Relaxed structures: amorphous Ge25Se47S14Te14

A learned potential made each cell by melting and quenching, and DFT then relaxed it at 0 K.

A cell of the glass, with its volume free (25 Ge, 14 S, 47 Se and 14 Te atoms), relaxed in r2SCAN+rVV10:
100
Lattice="14.6379 0 0 0 14.6379 0 0 0 14.6379" pbc="T T T"
S 2.325 3.698 0.174
Se 4.512 6.937 0.224
Se 11.128 7.755 0.26
S 8.511 10.46 0.466
Te 6.233 13.814 0.601
Se 12.477 11.156 0.913
Ge 9.335 1.666 1.025
Se 13.741 4.855 1.033
S 13.535 0.587 1.263
Se 7.435 3.142 1.304
Te 1.323 12.564 1.594
Ge 1.254 4.496 1.959
Se 4.198 1.085 2.078
Te 8.675 7.083 2.158
Te 11.668 13.893 2.237
Se 2.612 10.561 2.602
Ge 8.476 10.642 2.705
Se 2.195 6.506 2.828
Se 13.693 8.85 2.788
Se 6.108 10.48 2.895
Se 10.354 1.302 3.126
Ge 6.077 2.208 3.072
Se 6.453 6.827 3.376
Ge 7.255 13.631 3.356
S 1.001 2.905 3.497
Se 9.803 8.87 3.584
Te 10.277 5.246 3.714
Ge 3.08 2.211 3.835
Se 9.423 12.401 3.91
Ge 0.322 7.24 4.129
Se 13.607 10.735 4.192
Se 4.75 3.858 4.253
Ge 1.296 10.634 4.543
Se 5.694 12.136 4.501
Se 7.08 0.957 4.826
Se 8.406 4.159 4.965
Se 13.991 5.339 5.192
S 2.841 0.545 5.303
Ge 7.355 6.252 5.503
Se 1.659 8.523 5.779
S 2.098 12.152 5.916
Se 13.836 1.636 6.004
Se 8.792 7.807 6.543
Se 12.408 8.681 6.59
Se 10.444 0.623 6.709
Ge 1.378 1.214 6.836
S 13.077 12.726 6.898
S 5.751 6.186 7.046
Ge 12.935 6.398 7.049
Se 7.753 12.534 7.115
Se 11.158 4.942 7.421
Ge 12.624 0.244 7.499
Ge 0.559 12.481 7.512
Ge 14.553 8.884 7.588
Te 5.623 13.902 7.648
Se 2.138 3.284 7.738
Te 4.53 2.574 8.207
Ge 7.39 7.103 8.335
Ge 9.079 14.077 8.286
S 1.451 14.292 8.489
Se 14.603 6.823 8.734
Se 0.67 10.6 9.031
Se 7.625 0.908 9.441
Se 6.978 9.195 9.407
Ge 10.404 5.74 9.554
Te 4.437 12.345 9.595
Se 13.161 0.821 9.723
Se 8.085 5.292 9.738
S 10.681 7.954 9.734
S 10.318 13.055 9.833
Se 9.477 2.026 10.58
Ge 11.091 0.285 10.777
Te 3.697 2.459 10.895
Se 11.65 4.351 11.001
Te 3.89 5.772 11.135
Se 3.756 8.405 11.253
Se 6.17 12.541 11.387
S 7.332 8.627 11.479
Ge 9.574 8.503 11.625
Se 0.528 5.625 12.031
Se 0.769 11.761 12.117
Se 10.707 10.456 12.238
Se 5.707 1.892 12.274
Te 14.514 9.328 12.349
Te 12.704 6.124 12.473
S 14.051 2.293 12.766
Ge 5.243 14.216 12.838
Se 11.769 14.091 12.915
Se 2.858 14.277 12.934
Te 5.784 5.64 13.072
Se 9.569 6.85 13.371
Ge 3.353 8.608 13.554
Ge 0.34 4.062 13.797
Ge 2.339 12.135 13.852
Ge 12.505 1.386 14.116
Se 4.244 10.755 14.143
Te 8.763 14.168 14.225
S 10.833 2.858 14.408
Se 1.102 8.637 14.409
Ge 10.682 10.148 14.608

A cell of the glass, with its volume free (25 Ge, 14 S, 47 Se and 14 Te atoms), relaxed in r2SCAN+rVV10:
100
Lattice="14.5561 0 0 0 14.5561 0 0 0 14.5561" pbc="T T T"
Te 4.017 9.479 0.076
Ge 9.794 10.535 0.122
Se 13.668 10.65 0.211
Se 3.431 0.903 0.581
Se 10.565 3.505 0.84
S 5.025 5.753 0.893
Se 1.47 7.004 0.963
Ge 1.209 4.682 1.192
Ge 1.324 14.539 1.176
Te 8.008 5.569 1.392
Ge 5.232 7.849 1.73
Se 10.579 5.65 1.785
Se 7.6 8.058 2.011
S 13.748 4.464 2.119
Ge 14.065 11.861 2.223
S 1.621 12.585 2.216
Se 5.061 12.797 2.263
Se 10.498 10.146 2.351
S 0.124 1.349 2.462
Se 12.348 13.491 2.45
Se 8.755 13.69 2.469
Ge 4.449 0.483 2.667
Se 2.908 4.065 2.715
Se 6.332 1.96 2.827
Ge 9.168 11.661 3.641
Ge 1.686 2.305 3.71
Se 4.321 7.629 3.951
Ge 7.684 0.456 4.146
Te 2.707 9.553 4.059
Ge 13.935 4.745 4.332
Se 7.258 10.402 4.309
Se 13.749 10.712 4.286
Ge 5.631 12.118 4.444
S 3.122 0.758 4.488
Se 14.545 7.008 4.633
Ge 12.424 12.682 4.677
Se 11.699 4.21 4.823
Se 9.507 1.614 5.093
S 0.652 3.219 5.475
Se 10.836 8.123 5.485
Te 5.14 3.243 5.606
Se 3.753 11.268 5.632
Se 10.317 12.196 5.653
Se 7.194 4.726 5.84
Se 6.381 13.906 5.795
S 13.541 14.259 5.814
Te 13.198 7.799 6.672
Ge 8.501 2.984 6.792
Se 9.171 7.506 6.982
Te 12.105 3.114 7.125
S 5.387 9.158 7.624
Se 4.113 3.771 7.925
Ge 12.859 13.969 7.91
S 7.286 1.541 8.031
S 10.08 4.002 8.034
Te 1.736 7.727 8.223
Te 9.271 9.85 8.212
Se 10.648 0.072 8.413
Se 1.703 10.25 8.616
Se 12.858 11.708 8.585
Se 4.618 12.689 8.734
Te 1.901 0.997 8.758
Se 5.839 7.307 8.78
Ge 4.074 10.371 8.978
Ge 5.917 2.868 9.167
Se 14.002 0.955 9.332
S 7.047 4.696 9.836
Te 12.32 7.92 9.879
Te 10.659 12.413 9.875
Te 2.567 13.246 10.153
Se 0.604 4.875 10.345
Ge 0.292 7.241 10.347
Se 8.691 9.309 10.634
Se 5.092 1.41 10.848
Ge 6.461 8.453 10.78
Se 7.71 12.926 10.955
Se 4.61 9.891 11.234
Se 9.087 1.884 11.327
Ge 7.15 0.576 11.707
Ge 8.073 3.97 11.691
Te 12.104 9.931 11.739
Se 9.778 5.545 12.013
Se 3.6 5.977 12.029
Se 12.533 2.588 12.107
Se 0.853 8.579 12.259
Ge 14.233 4.233 12.441
S 7.05 7.367 12.687
Te 0.744 11.919 13.249
S 6.493 3.75 13.264
Ge 11.312 4.271 13.265
Ge 5.59 5.806 13.264
Ge 8.134 12.679 13.316
Se 13.001 5.932 13.533
Ge 2.612 7.558 13.505
Se 10.823 8.672 13.624
Se 0.045 14.3 13.737
Se 1.425 3.352 13.795
S 10.339 12.531 13.784
Se 6.997 0.084 14.025
Se 7.441 10.665 14.341

A cell of the glass, with its volume free (25 Ge, 14 S, 47 Se and 14 Te atoms), relaxed in r2SCAN+rVV10:
100
Lattice="14.6205 0 0 0 14.6205 0 0 0 14.6205" pbc="T T T"
Se 12.436 10.826 0.001
S 7.904 6.194 0.149
Ge 10.108 11.264 0.091
Ge 2.507 12.158 0.25
Se 4.475 4.324 0.77
Se 12.239 14.587 0.788
Se 10.649 4.104 0.925
S 1.553 6.757 0.908
Ge 12.252 2.346 0.994
Se 6.365 9.506 1.405
Se 1.842 14.137 1.388
Se 2.711 10.26 1.632
Ge 8.743 3.079 1.877
Se 5.518 0.73 2.242
Te 5.621 12.833 2.247
Ge 7.444 6.438 2.321
Se 9.447 11.735 2.332
Se 2.155 2.619 2.741
Se 5.464 7.738 2.672
Ge 8.147 9.843 2.949
Se 13.222 2.287 3.141
Se 9.306 1.178 3.17
Se 9.262 7.751 3.201
Se 7.385 4.348 3.398
Te 14.148 8.827 3.433
Ge 3.697 1.093 3.731
Te 13.231 11.468 3.927
Ge 11.156 2.143 4.316
Se 2.797 13.609 4.407
Se 1.199 3.709 4.669
Te 7.021 12.804 4.684
S 7.163 10.414 4.904
Se 10.861 4.377 5.043
Te 10.965 10.773 5.33
S 4.718 2.244 5.373
Te 12.813 7.537 5.449
Te 0.728 0.084 5.547
Se 4.39 5.775 5.472
Se 2.537 9.592 5.544
S 11.829 0.581 5.771
Ge 3.189 3.757 5.955
Ge 3.314 7.547 6.608
S 8.401 0.722 6.843
Te 14.238 12.562 6.824
Te 8.644 8.023 7.067
Ge 9.807 4.427 7.184
Se 7.433 4.331 7.339
Ge 10.506 0.921 7.532
Se 13.585 8.748 7.521
Ge 3.661 10.285 7.527
Te 0.481 4.854 7.575
Se 4.709 12.395 7.644
S 5.037 8.51 7.662
Se 11.876 10.527 7.676
Se 10.584 6.545 7.908
Ge 7.361 2.146 8.237
Se 2.461 3.356 8.171
Se 1.672 6.999 8.305
Se 5.154 1.321 8.544
Se 10.982 2.961 8.618
Se 10.824 13.835 9.103
S 0.001 12.969 9.243
Te 8.473 9.542 9.334
Te 2.106 10.031 9.611
Ge 4.645 12.486 10.034
Ge 12.966 14.156 10.093
S 8.07 1.988 10.36
Se 13.983 1.669 10.457
Se 2.878 13.984 10.518
Ge 6.141 0.899 10.679
Te 6.722 8.198 10.919
Se 6.717 13.217 10.908
Se 4.18 10.378 11.031
Se 11.805 4.741 11.252
Te 8.301 5.92 11.294
Se 12.245 8.341 11.293
Se 0.774 6.49 11.637
Se 6.107 4.783 11.889
S 12.646 12.983 11.965
Ge 12.62 2.686 12.12
S 10.712 1.56 12.428
Se 2.061 4.677 12.369
Ge 13.102 6.377 12.376
Se 4.933 1.721 12.555
Ge 3.518 14.448 12.753
Se 0.727 9.543 12.975
Se 0.85 11.921 13.22
Ge 11.304 14.199 13.274
S 4.036 7.762 13.503
Ge 11.642 8.857 13.544
S 9.386 13.067 13.548
Se 9.302 9.28 13.708
Se 1.45 0.407 13.808
S 4.463 12.735 13.861
Se 13.868 3.218 14.09
Ge 6.529 4.508 14.199
Ge 3.113 5.84 14.194
Se 7.502 2.365 14.615
Se 12.529 6.932 14.608
Ge 2.25 8.66 14.562

A cell of the glass, with its volume free (25 Ge, 14 S, 47 Se and 14 Te atoms), relaxed in r2SCAN+rVV10:
100
Lattice="14.661 0 0 0 14.661 0 0 0 14.661" pbc="T T T"
Te 11.234 9.371 0.149
S 14.377 6.642 0.248
Se 5.675 7.979 0.196
Se 5.097 3.026 0.312
Se 3.682 11.468 0.459
Ge 4.563 0.766 0.689
Se 1.5 3.434 0.711
Se 7.748 11.252 0.776
S 6.4 14.23 0.93
Se 12.673 1.914 1.023
Se 14.525 10.671 1.07
Se 9.387 7.924 1.172
Ge 4.457 9.475 1.531
Ge 14.605 4.937 1.675
Te 14.587 13.102 1.81
Se 12.394 4.054 1.93
Se 2.597 8.042 1.959
Se 3.23 0.389 2.625
Ge 5.377 3.537 2.586
Ge 2.167 2.496 2.795
S 6.502 5.442 2.773
Te 12.009 13.056 2.776
Se 14.303 9.583 3.11
Se 5.674 10.205 3.435
Te 11.774 9.988 3.517
Se 6.957 2.068 3.644
S 3.563 3.872 3.845
Se 0.688 5.825 3.777
Se 11.895 7.298 3.895
Se 0.259 1.933 4.077
S 9.759 4.512 4.081
Ge 7.603 4.248 4.325
Se 8.024 7.899 4.512
Te 8.94 13.905 4.814
Te 8.66 11.217 4.852
Ge 9.959 6.577 4.981
Se 12.5 14.266 5.046
Se 2.325 10.658 5.143
Ge 0.015 4.043 5.178
Se 4.222 7.096 5.238
Ge 4.357 9.434 5.284
Te 3.767 12.737 5.495
S 12.531 4.25 5.702
Te 0.017 13.526 5.95
Ge 6.445 6.956 6.091
Se 5.357 1.008 6.539
Se 6.841 4.687 6.542
Ge 7.643 0.247 6.825
Se 14.075 7.736 6.946
S 8.914 2.126 7.065
Se 5.754 10.186 7.076
Se 1.267 3.96 7.182
Ge 12.513 5.905 7.24
Se 13.905 11.413 7.226
Se 10.211 6.406 7.337
Te 9.89 10.317 7.257
S 12.879 1.598 7.898
Se 3.203 12.801 8.008
Se 6.311 8.137 8.126
Te 11.627 12.145 8.176
Ge 4.983 14.286 8.441
Ge 14.133 3.387 8.648
Se 7.246 13.513 8.721
Te 10.608 1.786 8.786
S 12.834 5.066 9.287
Te 0.066 8.234 9.322
Se 2.099 6.604 9.566
Se 14.076 14.13 9.743
Ge 6.53 2.665 9.947
Se 8.134 6.332 10.071
Se 4.115 0.827 10.3
Se 4.771 4.444 10.377
S 8.623 4.217 10.463
Se 0.756 2.932 10.592
Ge 13.884 1.276 11.289
Ge 6.096 6.098 11.321
S 5.076 8.076 11.379
Se 2.28 12.047 11.355
Ge 2.964 7.327 11.649
Se 11.885 2.523 11.684
Ge 0.094 12.998 11.711
Te 11.062 12.697 11.791
Ge 3.907 13.718 11.897
Se 7.12 1.707 12.182
Se 5.967 12.579 12.189
Se 13.151 11.297 12.285
S 8.428 9.254 12.38
Se 10.49 8.45 12.488
Ge 8.105 3.738 12.687
Se 1.687 8.992 12.793
Se 14.419 0.133 13.273
S 6.883 5.487 13.349
S 2.954 5.784 13.293
Se 2.952 0.118 13.767
Ge 11.128 1.804 13.838
Te 10.214 13.99 14.034
Se 9.729 3.667 14.393
Ge 1.803 7.316 14.471
Ge 7.76 9.035 14.539
Ge 5.834 12.308 14.57

A cell of the glass, with its volume free (25 Ge, 14 S, 47 Se and 14 Te atoms), relaxed in r2SCAN+rVV10:
100
Lattice="14.5989 0 0 0 14.5989 0 0 0 14.5989" pbc="T T T"
Ge 2.643 8.62 0.098
Se 8.771 8.392 0.594
S 1.086 10.207 0.569
S 7.4 1.221 0.751
Ge 5.442 2.284 0.843
Ge 8.809 10.787 0.847
Se 1.988 6.466 0.969
Se 4.831 8.834 0.991
Ge 14.235 6.132 1.193
Ge 2.003 12.124 1.26
Te 1.089 2.63 1.772
Se 12.826 7.923 1.881
Se 10.838 11.542 1.92
Se 5.333 4.317 2.074
S 4.188 1.005 2.193
S 7.35 11.754 2.234
Se 14.551 13.04 2.194
Se 13.984 4.343 2.778
Se 3.74 12.023 2.846
Ge 4.116 9.657 3.102
Ge 9.172 12.581 3.248
Te 0.834 0.525 3.495
Te 10.199 5.823 3.524
Se 9.372 0.337 3.584
Ge 4.482 2.722 3.61
Te 7.102 7.679 3.557
Se 2.332 8.337 3.915
Te 9.719 8.393 4.301
Te 13.099 8.146 4.478
S 6.334 2.326 4.774
Se 2.518 3.196 4.848
Se 5.779 9.503 4.796
Se 0.961 11.531 5.012
Te 13.111 10.76 5.148
Se 9.013 4.669 5.461
Se 8.985 11.939 5.504
Se 12.592 3.258 5.903
Ge 9.292 14.275 5.863
Se 4.711 5.786 6.065
Te 2.385 9.735 6.071
Se 4.463 13.716 6.057
Ge 5.767 1.06 6.481
Ge 3.58 3.859 6.876
Ge 10.882 4.588 6.903
Se 0.693 5.923 7.046
S 11.23 14.339 6.995
S 7.685 7.804 7.338
Se 7.877 0.659 7.477
Se 11.451 6.817 7.511
Ge 11.796 1.822 7.609
Ge 5.927 6.553 7.934
Se 6.506 11.279 7.929
S 4.68 2.291 8.034
Se 10.651 10.298 8.026
Se 13.742 12.426 8.298
Se 1.764 4.257 8.383
Ge 3.8 13.581 8.357
Ge 13.568 6.603 8.566
Se 10.233 3.213 8.731
Se 14.355 8.839 8.791
Se 1.906 0.292 8.862
Ge 6.855 9.173 8.916
Se 2.931 11.451 8.965
Se 13.542 1.399 9.134
Se 4.73 8.152 9.231
Ge 12.697 10.493 9.195
Se 6.814 4.924 9.383
Ge 1.054 12.807 9.633
S 5.389 14.345 9.759
Ge 6.523 12.445 10.006
Ge 9.733 10.828 10.166
Se 8.812 13.04 10.294
Se 13.637 5.065 10.405
Te 11.869 0.278 10.692
Te 4.605 4.614 10.652
Se 8.153 9.2 10.903
Se 11.794 10.915 11.37
Te 1.706 6.807 11.537
Se 7.659 1.973 11.591
Se 10.652 7.15 11.729
S 5.479 11.382 11.695
S 0.503 12.37 11.762
Se 0.92 1.639 12.113
Ge 12.851 6.408 12.232
Ge 6.028 3.451 12.411
Se 3.269 8.608 12.408
Se 14.334 8.218 12.493
Te 12.822 1.669 12.867
Ge 0.904 14.14 13.121
Se 8.748 11.991 13.418
Te 6.346 12.797 13.416
S 4.38 2.391 13.503
Te 10.808 8.832 13.63
Ge 8.717 2.058 13.728
Se 7.153 5.07 13.81
Se 10.481 0.589 13.956
S 9.197 4.226 14.023
Se 13.025 4.954 14.096
S 2.736 13.603 14.318
Se 13.574 14.37 14.558

A cell of the glass, with its volume free (25 Ge, 14 S, 47 Se and 14 Te atoms), relaxed in r2SCAN+rVV10:
100
Lattice="14.617 0 0 0 14.617 0 0 0 14.617" pbc="T T T"
Te 5.601 5.761 0.195
Se 6.452 3.386 0.407
Ge 9.642 9.566 0.414
Se 5.237 9.368 0.64
Se 14.558 10.434 0.694
Se 2.856 2.059 0.793
Se 11.246 7.807 0.929
Se 3.585 12.778 0.984
S 14.608 13.697 1.034
S 7.751 6.657 1.124
Se 11.947 14.391 1.676
Ge 12.605 2.074 2
Ge 4.869 2.568 1.953
Te 9.386 14.512 1.971
Ge 6.863 8.427 2.093
Ge 4.188 10.826 2.2
Se 8.534 10.064 2.465
Se 10.864 3.602 2.608
S 12.067 9.016 2.569
S 6.026 0.782 2.703
Ge 4.434 13.856 2.932
Te 2.581 5.446 3.055
Se 2.445 9.593 3.281
Se 2.512 0.288 3.837
Se 14.143 2.588 3.786
Se 4.454 3.936 3.875
Ge 3.702 7.676 3.913
Se 5.408 11.947 3.956
S 5.929 7.868 4.06
Se 13.477 6.188 4.342
Se 9.624 6.523 4.338
Ge 12.378 4.081 4.357
Ge 11.668 7.721 4.367
Se 11.825 11.614 4.367
S 11.611 0.486 5.107
Ge 11.215 13.12 6.033
Se 7.865 1.996 6.103
Se 0.683 13.147 6.122
Se 3.199 7.062 6.165
Te 11.879 9.618 6.202
Ge 2.7 14.451 6.15
Se 8.875 12.881 6.34
S 11.365 3.914 6.375
Se 6.186 9.55 6.806
Ge 11.714 1.791 6.888
Se 6.986 5.692 6.924
Te 9.135 7.025 6.867
Te 0.64 10 6.897
Te 4.988 13.587 6.983
Se 2.468 1.822 7.416
Ge 8.576 0.276 7.538
Se 0.322 7.509 7.522
Ge 4.12 8.682 7.648
Se 13.866 1.786 7.791
Ge 7.511 3.562 7.889
Ge 14.167 14.047 8.004
Se 2.764 10.541 8.234
Se 12.222 12.715 8.194
S 10.417 1.053 8.57
S 5.41 3.053 8.569
Te 12.665 7.757 8.614
Ge 5.377 0.813 8.806
Te 6.972 10.665 8.915
Se 4.205 7.086 9.462
Se 7.427 14.526 9.575
Ge 2.193 1.059 9.678
Se 7.941 8.365 9.723
Te 9.346 3.441 9.769
Te 12.719 5.022 9.776
Se 0.859 13.719 9.95
S 4.113 0.399 10.598
Se 1.429 3.099 10.643
Se 0.688 8.787 10.788
S 9.737 11.455 10.767
Se 12.417 2.591 11.124
Se 8.764 5.601 11.184
S 14.225 10.659 11.34
Se 4.724 8.335 11.364
Ge 9.347 9.34 11.363
Ge 11.07 6.087 11.488
Te 3.595 4.003 11.655
Se 11.486 8.427 11.679
Ge 2.589 8.912 12.237
Se 10.544 14.471 12.478
Se 2.884 11.176 12.835
Ge 9.532 12.388 12.811
Ge 0.548 11.45 13.239
Ge 11.927 3.287 13.277
Se 8.014 9.194 13.316
Se 6.94 0.298 13.362
S 11.918 5.521 13.474
Se 0.033 13.782 13.505
Se 7.264 12.569 13.572
Se 9.679 3.09 14.053
S 2.201 7.639 14.062
Ge 9.141 0.789 14.164
Te 2.671 4.342 14.189
Te 14.459 8.03 14.437
Se 11.019 11.356 14.354
Se 13.75 2.619 14.616
